Relaxed structures from a DFT study of Si(nPr)Cl3 adsorbed on bare Ru(0001)

They can include metastable forms and reference structures, such as a clean host or a free molecule. Learned potentials proposed many of the starting structures, and made any amorphous part.

A slab (C3Cl3H7Ru64Si), relaxed in r2SCAN+rVV10 with the first 32 atoms held:
78
Lattice="10.788 0 0 -5.394 9.3427 0 0 0 27" pbc="T T F"
Ru 0 1.557 5
Ru 2.697 1.557 5
Ru 5.394 1.557 5
Ru 8.091 1.557 5
Ru -1.349 3.893 5
Ru 1.349 3.893 5
Ru 4.045 3.893 5
Ru 6.743 3.893 5
Ru -2.697 6.229 5
Ru 0 6.229 5
Ru 2.697 6.229 5
Ru 5.394 6.229 5
Ru -4.045 8.564 5
Ru -1.349 8.564 5
Ru 1.349 8.564 5
Ru 4.045 8.564 5
Ru 1.349 0.779 7.126
Ru 4.045 0.779 7.126
Ru 6.743 0.779 7.126
Ru 9.44 0.779 7.126
Ru 0 3.114 7.126
Ru 2.697 3.114 7.126
Ru 5.394 3.114 7.126
Ru 8.091 3.114 7.126
Ru -1.349 5.45 7.126
Ru 1.349 5.45 7.126
Ru 4.045 5.45 7.126
Ru 6.743 5.45 7.126
Ru -2.697 7.786 7.126
Ru 0 7.786 7.126
Ru 2.697 7.786 7.126
Ru 5.394 7.786 7.126
Ru -1.336 3.888 9.246
Ru 1.36 3.885 9.246
Ru 4.054 3.884 9.243
Ru 6.75 3.888 9.247
Ru 0.009 6.228 9.248
Ru 2.706 6.225 9.243
Ru 5.401 6.226 9.247
Ru -4.035 8.56 9.247
Ru 1.355 8.559 9.239
Ru 4.057 8.559 9.24
Ru 8.099 1.55 9.252
Ru 0.01 1.555 9.253
Ru 2.704 1.552 9.266
Ru 5.402 1.553 9.251
Ru -2.687 6.227 9.25
Ru -1.341 8.561 9.252
Ru 1.329 0.774 11.34
Ru 4.073 0.78 11.342
Ru 6.771 0.773 11.287
Ru 9.416 0.779 11.286
Ru -0.006 3.132 11.292
Ru 2.704 3.147 11.295
Ru 5.415 3.134 11.289
Ru 8.097 3.108 11.294
Ru 4.051 5.445 11.293
Ru -1.344 5.452 11.295
Ru 1.354 5.452 11.297
Ru 6.744 5.454 11.296
Ru -2.692 7.742 11.289
Ru 0.012 7.766 11.289
Ru 2.703 7.792 11.297
Ru 5.387 7.754 11.287
H 2.852 3.599 13.713
Cl 1.043 0.47 13.909
Cl 4.348 0.708 13.966
H 1.445 5.723 13.968
H 0.407 3.434 14.096
C 2.47 3.277 14.701
Si 2.619 1.451 14.833
C 1.048 3.811 14.907
C 1.02 5.331 14.902
H -0.001 5.709 14.978
H 3.166 3.703 15.434
H 1.609 5.744 15.725
H 0.625 3.426 15.841
Cl 2.611 0.829 16.772

A slab (C3Cl3H7Ru64Si), relaxed in r2SCAN+rVV10 with the first 32 atoms held:
78
Lattice="10.788 0 0 -5.394 9.3427 0 0 0 27" pbc="T T F"
Ru 0 1.557 5
Ru 2.697 1.557 5
Ru 5.394 1.557 5
Ru 8.091 1.557 5
Ru -1.349 3.893 5
Ru 1.349 3.893 5
Ru 4.045 3.893 5
Ru 6.743 3.893 5
Ru -2.697 6.229 5
Ru 0 6.229 5
Ru 2.697 6.229 5
Ru 5.394 6.229 5
Ru -4.045 8.564 5
Ru -1.349 8.564 5
Ru 1.349 8.564 5
Ru 4.045 8.564 5
Ru 1.349 0.779 7.126
Ru 4.045 0.779 7.126
Ru 6.743 0.779 7.126
Ru 9.44 0.779 7.126
Ru 0 3.114 7.126
Ru 2.697 3.114 7.126
Ru 5.394 3.114 7.126
Ru 8.091 3.114 7.126
Ru -1.349 5.45 7.126
Ru 1.349 5.45 7.126
Ru 4.045 5.45 7.126
Ru 6.743 5.45 7.126
Ru -2.697 7.786 7.126
Ru 0 7.786 7.126
Ru 2.697 7.786 7.126
Ru 5.394 7.786 7.126
Ru 0.009 1.551 9.249
Ru 2.704 1.558 9.245
Ru 5.404 1.552 9.244
Ru 8.101 1.555 9.24
Ru 4.049 3.886 9.245
Ru 6.755 3.885 9.247
Ru -2.688 6.223 9.248
Ru 2.706 6.224 9.25
Ru 5.402 6.221 9.247
Ru -4.035 8.562 9.248
Ru -1.335 8.558 9.246
Ru 1.356 8.558 9.24
Ru -1.339 3.888 9.253
Ru 1.355 3.89 9.265
Ru 0.01 6.223 9.253
Ru 4.052 8.561 9.253
Ru 1.366 0.752 11.287
Ru 4.05 0.778 11.297
Ru 6.749 0.774 11.297
Ru 9.429 0.752 11.288
Ru -0.002 3.092 11.341
Ru 2.734 3.095 11.289
Ru 5.395 3.111 11.296
Ru 8.07 3.108 11.291
Ru 4.076 5.447 11.288
Ru 6.739 5.445 11.291
Ru -1.373 5.465 11.295
Ru 1.366 5.465 11.342
Ru -2.691 7.79 11.291
Ru -0.007 7.807 11.289
Ru 2.714 7.808 11.289
Ru 5.399 7.783 11.296
H -1.802 5.485 13.511
Cl 0.03 2.756 13.923
Cl 1.619 5.633 13.96
H 7.495 3.451 14.168
C -1.541 5.567 14.588
H -1.293 6.625 14.738
Si 0.022 4.626 14.823
H 7.196 5.798 15.102
C 7.627 3.694 15.23
C -2.764 5.152 15.411
H 8.376 3.011 15.638
H 6.68 3.484 15.73
H -2.58 5.365 16.468
Cl 0.471 4.335 16.786

A slab (C3Cl3H7Ru64Si), relaxed in r2SCAN+rVV10 with the first 32 atoms held:
78
Lattice="10.788 0 0 -5.394 9.3427 0 0 0 27" pbc="T T F"
Ru 0 1.557 5
Ru 2.697 1.557 5
Ru 5.394 1.557 5
Ru 8.091 1.557 5
Ru -1.349 3.893 5
Ru 1.349 3.893 5
Ru 4.045 3.893 5
Ru 6.743 3.893 5
Ru -2.697 6.229 5
Ru 0 6.229 5
Ru 2.697 6.229 5
Ru 5.394 6.229 5
Ru -4.045 8.564 5
Ru -1.349 8.564 5
Ru 1.349 8.564 5
Ru 4.045 8.564 5
Ru 1.349 0.779 7.126
Ru 4.045 0.779 7.126
Ru 6.743 0.779 7.126
Ru 9.44 0.779 7.126
Ru 0 3.114 7.126
Ru 2.697 3.114 7.126
Ru 5.394 3.114 7.126
Ru 8.091 3.114 7.126
Ru -1.349 5.45 7.126
Ru 1.349 5.45 7.126
Ru 4.045 5.45 7.126
Ru 6.743 5.45 7.126
Ru -2.697 7.786 7.126
Ru 0 7.786 7.126
Ru 2.697 7.786 7.126
Ru 5.394 7.786 7.126
Ru 8.092 1.545 9.249
Ru 0.003 1.553 9.247
Ru 2.707 1.553 9.248
Ru 5.406 1.557 9.244
Ru -1.343 3.878 9.242
Ru 1.353 3.889 9.228
Ru 4.062 3.882 9.247
Ru -2.696 6.226 9.235
Ru 0.021 6.236 9.227
Ru 5.394 6.224 9.246
Ru -4.036 8.56 9.247
Ru 6.754 3.888 9.267
Ru 2.704 6.226 9.256
Ru -1.342 8.555 9.254
Ru 1.357 8.565 9.255
Ru 4.056 8.563 9.265
Ru 1.349 0.735 11.282
Ru 9.441 0.748 11.289
Ru 4.057 0.773 11.291
Ru 6.726 0.755 11.297
Ru 0.028 3.118 11.305
Ru 2.715 3.108 11.316
Ru 5.38 3.083 11.286
Ru 8.096 3.072 11.337
Ru 1.347 5.444 11.312
Ru -1.357 5.468 11.294
Ru 4.051 5.468 11.275
Ru 6.713 5.476 11.328
Ru -2.678 7.818 11.291
Ru 0.001 7.8 11.298
Ru 2.711 7.795 11.295
Ru 5.378 7.802 11.285
Cl 1.415 3.864 13.248
Si -2.069 5.145 13.458
Cl 6.647 5.804 13.829
Cl 8.329 3.029 13.872
H -0.123 7.321 13.964
H -1.634 7.864 14.664
C -0.763 7.226 14.857
C -1.201 5.767 14.998
H -0.328 5.123 15.158
H -1.864 5.634 15.86
H 0.31 8.774 15.931
C -0.001 7.737 16.072
H 0.894 7.136 16.247
H -0.619 7.687 16.971

A slab (C3Cl3H7Ru64Si), relaxed in r2SCAN+rVV10 with the first 32 atoms held:
78
Lattice="10.788 0 0 -5.394 9.3427 0 0 0 27" pbc="T T F"
Ru 0 1.557 5
Ru 2.697 1.557 5
Ru 5.394 1.557 5
Ru 8.091 1.557 5
Ru -1.349 3.893 5
Ru 1.349 3.893 5
Ru 4.045 3.893 5
Ru 6.743 3.893 5
Ru -2.697 6.229 5
Ru 0 6.229 5
Ru 2.697 6.229 5
Ru 5.394 6.229 5
Ru -4.045 8.564 5
Ru -1.349 8.564 5
Ru 1.349 8.564 5
Ru 4.045 8.564 5
Ru 1.349 0.779 7.126
Ru 4.045 0.779 7.126
Ru 6.743 0.779 7.126
Ru 9.44 0.779 7.126
Ru 0 3.114 7.126
Ru 2.697 3.114 7.126
Ru 5.394 3.114 7.126
Ru 8.091 3.114 7.126
Ru -1.349 5.45 7.126
Ru 1.349 5.45 7.126
Ru 4.045 5.45 7.126
Ru 6.743 5.45 7.126
Ru -2.697 7.786 7.126
Ru 0 7.786 7.126
Ru 2.697 7.786 7.126
Ru 5.394 7.786 7.126
Ru 0.005 1.56 9.245
Ru 2.704 1.559 9.243
Ru 8.095 1.552 9.239
Ru 0.001 6.223 9.247
Ru 4.055 8.545 9.216
Ru -4.046 8.559 9.247
Ru -1.338 8.561 9.24
Ru 5.408 1.556 9.251
Ru -1.338 3.889 9.271
Ru 1.36 3.894 9.251
Ru 4.052 3.881 9.262
Ru 6.744 3.899 9.251
Ru -2.685 6.215 9.252
Ru 2.7 6.225 9.253
Ru 5.41 6.223 9.251
Ru 1.356 8.568 9.252
Ru 6.744 0.745 11.292
Ru 1.363 0.756 11.293
Ru 4.05 0.78 11.309
Ru 9.432 0.759 11.309
Ru 0.037 3.136 11.334
Ru 5.379 3.137 11.285
Ru 8.058 3.122 11.331
Ru 2.723 3.155 11.29
Ru 4.052 5.447 11.296
Ru -1.335 5.477 11.29
Ru 1.365 5.478 11.29
Ru 6.724 5.464 11.287
Ru -2.688 7.781 11.31
Ru 0.028 7.766 11.291
Ru 2.696 7.784 11.297
Ru 5.366 7.761 11.287
Cl 2.689 0.003 13.241
Si 9.442 1.521 13.47
Cl 7.775 2.921 13.838
Cl 0.23 3.001 13.856
H 3.101 8.12 14.094
H 1.983 9.193 14.909
C 9.447 0.476 15.021
C 2.974 8.733 14.998
H 10.444 0.021 15.08
H 9.337 1.127 15.895
H 2.253 7.061 16.175
C 3.022 7.833 16.225
H 3.992 7.338 16.303
H 2.866 8.408 17.141

A slab (C3Cl3H7Ru64Si), relaxed in r2SCAN+rVV10 with the first 32 atoms held:
78
Lattice="10.788 0 0 -5.394 9.3427 0 0 0 27" pbc="T T F"
Ru 0 1.557 5
Ru 2.697 1.557 5
Ru 5.394 1.557 5
Ru 8.091 1.557 5
Ru -1.349 3.893 5
Ru 1.349 3.893 5
Ru 4.045 3.893 5
Ru 6.743 3.893 5
Ru -2.697 6.229 5
Ru 0 6.229 5
Ru 2.697 6.229 5
Ru 5.394 6.229 5
Ru -4.045 8.564 5
Ru -1.349 8.564 5
Ru 1.349 8.564 5
Ru 4.045 8.564 5
Ru 1.349 0.779 7.126
Ru 4.045 0.779 7.126
Ru 6.743 0.779 7.126
Ru 9.44 0.779 7.126
Ru 0 3.114 7.126
Ru 2.697 3.114 7.126
Ru 5.394 3.114 7.126
Ru 8.091 3.114 7.126
Ru -1.349 5.45 7.126
Ru 1.349 5.45 7.126
Ru 4.045 5.45 7.126
Ru 6.743 5.45 7.126
Ru -2.697 7.786 7.126
Ru 0 7.786 7.126
Ru 2.697 7.786 7.126
Ru 5.394 7.786 7.126
Ru 0.006 1.557 9.239
Ru 2.706 1.555 9.221
Ru 8.089 1.553 9.243
Ru -1.335 3.884 9.248
Ru -2.691 6.228 9.248
Ru 0.011 6.226 9.25
Ru 2.707 6.225 9.248
Ru 5.398 6.216 9.246
Ru -4.037 8.556 9.237
Ru 1.358 8.557 9.244
Ru 5.409 1.547 9.251
Ru 1.348 3.886 9.255
Ru 4.054 3.895 9.251
Ru 6.763 3.898 9.262
Ru -1.349 8.552 9.258
Ru 4.057 8.56 9.261
Ru 1.339 0.774 11.32
Ru 4.051 0.778 11.304
Ru 6.745 0.75 11.278
Ru 9.408 0.804 11.329
Ru 0.009 3.144 11.296
Ru 2.707 3.113 11.309
Ru 5.406 3.111 11.301
Ru 8.101 3.133 11.283
Ru -1.348 5.444 11.295
Ru 6.768 5.44 11.284
Ru 1.346 5.464 11.297
Ru 4.029 5.461 11.285
Ru 5.408 7.738 11.334
Ru -2.667 7.776 11.293
Ru 0.015 7.768 11.296
Ru 2.67 7.759 11.288
Cl 4.107 2.357 13.24
Si 0.601 0.406 13.471
Cl 9.278 0.964 13.825
Cl 5.686 7.605 13.851
H 1.504 3.051 14.334
H 2.422 0.729 15.029
C 1.364 1.015 15.068
C 1.225 2.53 15.258
H 0.174 2.776 15.436
H 0.913 0.473 15.906
H 3.14 2.848 16.219
C 2.083 3.045 16.407
H 1.959 4.122 16.537
H 1.814 2.557 17.346

A slab (C3Cl3H7Ru64Si), relaxed in rev-vdW-DF2 with the first 32 atoms held:
78
Lattice="10.8452 0 0 -5.4226 9.3922 0 0 0 27.1431" pbc="T T F"
Ru 0 1.565 5.026
Ru 2.711 1.565 5.026
Ru 5.423 1.565 5.026
Ru 8.134 1.565 5.026
Ru -1.356 3.914 5.026
Ru 1.356 3.914 5.026
Ru 4.066 3.914 5.026
Ru 6.779 3.914 5.026
Ru -2.711 6.262 5.026
Ru 0 6.262 5.026
Ru 2.711 6.262 5.026
Ru 5.423 6.262 5.026
Ru -4.066 8.609 5.026
Ru -1.356 8.609 5.026
Ru 1.356 8.609 5.026
Ru 4.066 8.609 5.026
Ru 1.356 0.783 7.164
Ru 4.066 0.783 7.164
Ru 6.779 0.783 7.164
Ru 9.49 0.783 7.164
Ru 0 3.131 7.164
Ru 2.711 3.131 7.164
Ru 5.423 3.131 7.164
Ru 8.134 3.131 7.164
Ru -1.356 5.479 7.164
Ru 1.356 5.479 7.164
Ru 4.066 5.479 7.164
Ru 6.779 5.479 7.164
Ru -2.711 7.827 7.164
Ru 0 7.827 7.164
Ru 2.711 7.827 7.164
Ru 5.423 7.827 7.164
Ru 0.005 1.562 9.296
Ru 2.718 1.56 9.301
Ru 5.426 1.56 9.295
Ru 8.142 1.559 9.294
Ru -1.347 3.912 9.299
Ru 1.365 3.908 9.288
Ru 4.069 3.908 9.294
Ru 6.785 3.912 9.293
Ru -2.706 6.258 9.299
Ru 0.006 6.26 9.289
Ru 2.717 6.256 9.291
Ru 5.431 6.262 9.292
Ru -4.058 8.607 9.314
Ru -1.349 8.606 9.299
Ru 1.359 8.603 9.294
Ru 4.079 8.604 9.291
Ru 9.462 0.783 11.346
Ru -0.008 3.155 11.348
Ru -1.341 5.455 11.349
Ru 5.396 7.798 11.35
Ru 1.347 0.796 11.4
Ru 4.098 0.799 11.353
Ru 6.78 0.774 11.354
Ru 2.726 3.148 11.356
Ru 5.424 3.132 11.354
Ru 8.14 3.129 11.355
Ru 1.354 5.474 11.358
Ru 4.068 5.482 11.356
Ru 6.769 5.459 11.35
Ru -2.697 7.812 11.404
Ru 0.028 7.827 11.351
Ru 2.717 7.825 11.357
H 4.55 0.941 13.838
Cl 0.911 0.88 13.962
Cl -2.597 7.54 14.025
H 3.14 2.956 14.193
H 5.641 3.279 14.153
C 4.06 1.101 14.825
Si 2.561 0.02 14.919
C 3.769 2.595 15.031
C 5.056 3.414 15.081
H 4.839 4.488 15.18
H 4.77 0.719 15.581
H 5.695 3.107 15.924
H 3.181 2.754 15.952
Cl -3.442 9.069 16.856

A slab (C3Cl3H7Ru64Si), relaxed in vdW-DF2 with the first 32 atoms held:
78
Lattice="11.1785 0 0 -5.5893 9.6809 0 0 0 27.9774" pbc="T T F"
Ru 0 1.613 5.181
Ru 2.795 1.613 5.181
Ru 5.589 1.613 5.181
Ru 8.384 1.613 5.181
Ru -1.398 4.034 5.181
Ru 1.398 4.034 5.181
Ru 4.191 4.034 5.181
Ru 6.987 4.034 5.181
Ru -2.795 6.455 5.181
Ru 0 6.455 5.181
Ru 2.795 6.455 5.181
Ru 5.589 6.455 5.181
Ru -4.191 8.874 5.181
Ru -1.398 8.874 5.181
Ru 1.398 8.874 5.181
Ru 4.191 8.874 5.181
Ru 1.398 0.807 7.384
Ru 4.191 0.807 7.384
Ru 6.987 0.807 7.384
Ru 9.782 0.807 7.384
Ru 0 3.227 7.384
Ru 2.795 3.227 7.384
Ru 5.589 3.227 7.384
Ru 8.384 3.227 7.384
Ru -1.398 5.647 7.384
Ru 1.398 5.647 7.384
Ru 4.191 5.647 7.384
Ru 6.987 5.647 7.384
Ru -2.795 8.068 7.384
Ru 0 8.068 7.384
Ru 2.795 8.068 7.384
Ru 5.589 8.068 7.384
Ru 0.006 1.61 9.584
Ru 2.799 1.609 9.586
Ru 5.594 1.61 9.579
Ru 8.392 1.609 9.58
Ru -1.39 4.031 9.582
Ru 1.404 4.029 9.577
Ru 4.196 4.03 9.581
Ru 6.994 4.032 9.578
Ru -2.789 6.452 9.582
Ru 0.007 6.451 9.578
Ru 2.8 6.45 9.579
Ru 5.596 6.452 9.58
Ru -4.185 8.872 9.59
Ru -1.392 8.87 9.58
Ru 1.402 8.87 9.58
Ru 4.201 8.871 9.578
Ru 1.4 0.81 11.729
Ru 4.208 0.809 11.7
Ru 6.99 0.802 11.703
Ru 9.767 0.806 11.7
Ru -0.003 3.24 11.701
Ru 2.803 3.237 11.704
Ru 5.591 3.227 11.704
Ru 8.39 3.225 11.704
Ru -1.391 5.642 11.703
Ru 1.399 5.643 11.706
Ru 4.193 5.649 11.704
Ru 6.987 5.645 11.703
Ru -2.786 8.058 11.713
Ru 0.006 8.068 11.704
Ru 2.8 8.068 11.705
Ru 5.581 8.052 11.702
H 4.531 0.937 14.585
H 5.831 3.235 14.665
Cl 1.02 0.918 14.887
H 3.341 3.073 15.1
Cl -2.67 7.848 15.313
C 4.21 1.149 15.615
C 5.408 3.412 15.66
C 4.062 2.678 15.824
H 5.282 4.491 15.78
Si 2.667 0.139 15.933
H 4.989 0.742 16.271
H 6.137 3.067 16.398
H 3.653 2.882 16.819
Cl 2.161 0.141 17.946

A slab (C3Cl3H7Ru64Si), relaxed in rev-vdW-DF2 with the first 32 atoms held:
78
Lattice="10.8452 0 0 -5.4226 9.3922 0 0 0 27.1431" pbc="T T F"
Ru 0 1.565 5.026
Ru 2.711 1.565 5.026
Ru 5.423 1.565 5.026
Ru 8.134 1.565 5.026
Ru -1.356 3.914 5.026
Ru 1.356 3.914 5.026
Ru 4.066 3.914 5.026
Ru 6.779 3.914 5.026
Ru -2.711 6.262 5.026
Ru 0 6.262 5.026
Ru 2.711 6.262 5.026
Ru 5.423 6.262 5.026
Ru -4.066 8.609 5.026
Ru -1.356 8.609 5.026
Ru 1.356 8.609 5.026
Ru 4.066 8.609 5.026
Ru 1.356 0.783 7.164
Ru 4.066 0.783 7.164
Ru 6.779 0.783 7.164
Ru 9.49 0.783 7.164
Ru 0 3.131 7.164
Ru 2.711 3.131 7.164
Ru 5.423 3.131 7.164
Ru 8.134 3.131 7.164
Ru -1.356 5.479 7.164
Ru 1.356 5.479 7.164
Ru 4.066 5.479 7.164
Ru 6.779 5.479 7.164
Ru -2.711 7.827 7.164
Ru 0 7.827 7.164
Ru 2.711 7.827 7.164
Ru 5.423 7.827 7.164
Ru 0.005 1.569 9.293
Ru 2.717 1.568 9.291
Ru 5.436 1.565 9.299
Ru 8.135 1.561 9.287
Ru -1.347 3.911 9.319
Ru 1.366 3.915 9.299
Ru 4.072 3.901 9.307
Ru 6.779 3.92 9.3
Ru -2.701 6.249 9.3
Ru 0 6.257 9.294
Ru 2.713 6.259 9.3
Ru 5.437 6.258 9.298
Ru -4.07 8.606 9.294
Ru -1.346 8.606 9.289
Ru 1.362 8.614 9.297
Ru 4.076 8.591 9.264
Ru 5.406 3.151 11.346
Ru 6.76 5.494 11.349
Ru 5.393 7.801 11.349
Ru 6.778 0.749 11.353
Ru 1.368 0.762 11.356
Ru 4.074 0.786 11.369
Ru 9.483 0.765 11.367
Ru 8.1 3.138 11.392
Ru 0.036 3.152 11.394
Ru 2.738 3.173 11.351
Ru -1.343 5.507 11.352
Ru 1.37 5.506 11.351
Ru 4.072 5.477 11.357
Ru -2.703 7.819 11.371
Ru 0.028 7.807 11.353
Ru 2.71 7.825 11.357
Cl 2.707 -0.001 13.297
Si 9.496 1.501 13.549
Cl 7.825 2.924 13.904
Cl 0.234 3.005 13.917
H 3.056 8.195 14.162
C 9.512 0.454 15.113
C 2.993 8.772 15.106
H 1.999 9.253 15.097
H 5.09 9.375 15.146
H 9.428 1.111 15.996
H 2.303 7.053 16.251
H 4.067 7.285 16.277
C 3.1 7.81 16.287
H 3.018 8.346 17.245

A slab (C3Cl3H7Ru64Si), relaxed in vdW-DF2 with the first 32 atoms held:
78
Lattice="11.1785 0 0 -5.5893 9.6809 0 0 0 27.9774" pbc="T T F"
Ru 0 1.613 5.181
Ru 2.795 1.613 5.181
Ru 5.589 1.613 5.181
Ru 8.384 1.613 5.181
Ru -1.398 4.034 5.181
Ru 1.398 4.034 5.181
Ru 4.191 4.034 5.181
Ru 6.987 4.034 5.181
Ru -2.795 6.455 5.181
Ru 0 6.455 5.181
Ru 2.795 6.455 5.181
Ru 5.589 6.455 5.181
Ru -4.191 8.874 5.181
Ru -1.398 8.874 5.181
Ru 1.398 8.874 5.181
Ru 4.191 8.874 5.181
Ru 1.398 0.807 7.384
Ru 4.191 0.807 7.384
Ru 6.987 0.807 7.384
Ru 9.782 0.807 7.384
Ru 0 3.227 7.384
Ru 2.795 3.227 7.384
Ru 5.589 3.227 7.384
Ru 8.384 3.227 7.384
Ru -1.398 5.647 7.384
Ru 1.398 5.647 7.384
Ru 4.191 5.647 7.384
Ru 6.987 5.647 7.384
Ru -2.795 8.068 7.384
Ru 0 8.068 7.384
Ru 2.795 8.068 7.384
Ru 5.589 8.068 7.384
Ru 0.001 1.616 9.587
Ru 2.801 1.617 9.575
Ru 5.6 1.612 9.588
Ru 8.389 1.608 9.575
Ru -1.389 4.028 9.612
Ru 1.406 4.037 9.585
Ru 4.196 4.022 9.59
Ru 6.987 4.042 9.588
Ru -2.784 6.442 9.589
Ru -0.001 6.448 9.577
Ru 2.796 6.452 9.583
Ru 5.603 6.451 9.582
Ru -4.196 8.869 9.578
Ru -1.388 8.871 9.574
Ru 1.404 8.878 9.581
Ru 4.2 8.861 9.551
Ru 1.409 0.783 11.691
Ru 4.205 0.814 11.713
Ru 6.983 0.766 11.693
Ru 8.343 3.238 11.735
Ru 0.04 3.253 11.739
Ru 2.823 3.274 11.691
Ru 5.569 3.252 11.689
Ru 4.197 5.645 11.701
Ru -1.386 5.673 11.698
Ru 1.413 5.678 11.697
Ru 6.967 5.663 11.696
Ru 0.031 8.045 11.695
Ru 5.554 8.042 11.69
Ru -2.786 8.053 11.714
Ru 2.794 8.067 11.699
Ru 9.774 0.793 11.754
Cl -2.803 9.673 13.759
Si 9.79 1.442 14.033
Cl 8.073 2.848 14.415
Cl 0.21 2.981 14.404
H 3.185 8.368 14.744
C 9.856 0.37 15.601
H 5.26 9.581 15.598
C 3.162 8.968 15.663
H 2.178 9.447 15.694
H 9.811 1.026 16.478
H 4.285 7.513 16.841
H 2.533 7.277 16.892
C 3.323 8.031 16.877
H 3.277 8.592 17.814
